Relaxed structures from a DFT study of the reaction Cl* + H* → HCl(g) (recombinative desorption) with one atom from each of two neighbouring top atoms that aren't dimerised (SiH-Cl and SiH-H) on otherwise H-covered Ge(001)-2×1, with its top layer of Si

They can include metastable forms and reference structures, such as a clean host or a free molecule. Learned potentials proposed many of the starting structures, and made any amorphous part.

A slab (Ge96H48Si16), relaxed in r2SCAN+rVV10 with the first 64 atoms held:
160
Lattice="16.001 0 0 0 16.001 0 0 0 25" pbc="T T F"
H 2 0.829 6
H 6 0.829 6
H 10.001 0.829 6
H 14.001 0.829 6
H 2 3.171 6
H 6 3.171 6
H 10.001 3.171 6
H 14.001 3.171 6
H 2 4.829 6
H 6 4.829 6
H 10.001 4.829 6
H 14.001 4.829 6
H 2 7.171 6
H 6 7.171 6
H 10.001 7.171 6
H 14.001 7.171 6
H 2 8.83 6
H 6 8.83 6
H 10.001 8.83 6
H 14.001 8.83 6
H 2 11.172 6
H 6 11.172 6
H 10.001 11.172 6
H 14.001 11.172 6
H 2 12.83 6
H 6 12.83 6
H 10.001 12.83 6
H 14.001 12.83 6
H 2 15.172 6
H 6 15.172 6
H 10.001 15.172 6
H 14.001 15.172 6
Ge 2 2 7
Ge 6 2 7
Ge 10.001 2 7
Ge 14.001 2 7
Ge 2 6 7
Ge 6 6 7
Ge 10.001 6 7
Ge 14.001 6 7
Ge 2 10.001 7
Ge 6 10.001 7
Ge 10.001 10.001 7
Ge 14.001 10.001 7
Ge 2 14.001 7
Ge 6 14.001 7
Ge 10.001 14.001 7
Ge 14.001 14.001 7
Ge 0 2 8.414
Ge 4 2 8.414
Ge 8.001 2 8.414
Ge 12.001 2 8.414
Ge 0 6 8.414
Ge 4 6 8.414
Ge 8.001 6 8.414
Ge 12.001 6 8.414
Ge 0 10.001 8.414
Ge 4 10.001 8.414
Ge 8.001 10.001 8.414
Ge 12.001 10.001 8.414
Ge 0 14.001 8.414
Ge 4 14.001 8.414
Ge 8.001 14.001 8.414
Ge 12.001 14.001 8.414
Ge 4.037 0 9.822
Ge 7.964 0 9.822
Ge 12.037 0 9.822
Ge 15.964 0 9.822
Ge 4.037 4 9.822
Ge 7.964 4 9.822
Ge 12.037 4 9.822
Ge 15.964 4 9.822
Ge 4.037 8 9.822
Ge 7.963 8.001 9.822
Ge 12.037 8 9.822
Ge 15.964 8.001 9.822
Ge 4.037 12.001 9.822
Ge 7.964 12.001 9.822
Ge 12.037 12.001 9.822
Ge 15.964 12.001 9.822
Ge 2 0 11.136
Ge 10.001 0 11.136
Ge 2 4 11.136
Ge 10 4 11.136
Ge 2 8 11.136
Ge 10 8 11.136
Ge 2 12.001 11.136
Ge 10.001 12.001 11.136
Ge 6 0 11.332
Ge 14.001 0 11.332
Ge 6 4 11.332
Ge 14.001 4 11.332
Ge 6 8.001 11.332
Ge 14.001 8 11.332
Ge 6 12.001 11.332
Ge 14.001 12.001 11.332
Ge 2 2 12.495
Ge 10 2 12.495
Ge 2 6 12.495
Ge 10 6 12.495
Ge 2 10.001 12.494
Ge 10 10.001 12.494
Ge 2 14.001 12.495
Ge 10 14.001 12.495
Ge 6 2 12.797
Ge 14 2 12.797
Ge 6 6 12.797
Ge 14.001 6 12.797
Ge 6 10.001 12.797
Ge 14.001 10.001 12.797
Ge 6 14.001 12.797
Ge 14.001 14.001 12.797
Ge 0.134 2 14.078
Ge 3.865 2 14.078
Ge 8.135 2 14.078
Ge 11.866 2 14.078
Ge 0.134 6 14.078
Ge 3.865 6 14.078
Ge 8.135 6 14.078
Ge 11.866 6.001 14.078
Ge 0.134 10 14.078
Ge 3.865 10.001 14.078
Ge 8.135 10.001 14.078
Ge 11.866 10.001 14.078
Ge 0.134 14.001 14.078
Ge 3.865 14.001 14.078
Ge 8.135 14.001 14.078
Ge 11.866 14.001 14.078
Si 0.795 0 15.273
Si 3.205 0 15.273
Si 8.796 0 15.273
Si 11.205 0 15.273
Si 0.795 4 15.273
Si 3.204 4 15.273
Si 8.796 4 15.273
Si 11.205 4 15.272
Si 0.795 8 15.272
Si 3.204 8.001 15.272
Si 8.796 8 15.273
Si 11.205 8.001 15.273
Si 0.795 12 15.272
Si 3.204 12.001 15.273
Si 8.796 12.001 15.273
Si 11.205 12.001 15.272
H 0.296 0 16.68
H 3.703 0.001 16.681
H 8.298 0 16.681
H 11.703 0.001 16.68
H 0.296 4 16.68
H 3.703 4 16.68
H 8.298 4 16.681
H 11.704 4 16.68
H 0.296 8 16.68
H 3.703 8.001 16.68
H 8.298 8 16.681
H 11.703 8.001 16.681
H 0.296 12 16.68
H 3.703 12.001 16.68
H 8.297 12 16.68
H 11.704 12.001 16.68
